Relaxed structures: Fm-3m Pt(100) on P4/nmm NdSF(001)

2 cells of Pt(100) on 1 of NdSF(001), with [010] along [100]; the film is strained by −0.1% and −0.1% in the plane and +0.2% along its normal. The learned potential PET-MAD placed the film on the substrate, for up to three pairs of terminations. DFT then relaxed up to 6 Å on each side of the interface, with the rest of the substrate held and the rest of the film rigid, and the same atoms of each slab alone.

The strained slab of Fm-3m Pt(100) alone (Pt12), relaxed in r2SCAN+rVV10:
12
Lattice="3.932 0 0 0 3.932 0 0 0 23.04" pbc="T T F"
Pt 1.004 0.978 6.707
Pt 2.969 2.944 6.707
Pt 2.969 0.978 8.604
Pt 1.003 2.944 8.604
Pt 1.003 0.978 10.547
Pt 2.969 2.944 10.547
Pt 2.97 0.978 12.499
Pt 1.004 2.944 12.499
Pt 1.004 0.977 14.462
Pt 2.97 2.943 14.462
Pt 2.969 0.978 16.377
Pt 1.003 2.944 16.377
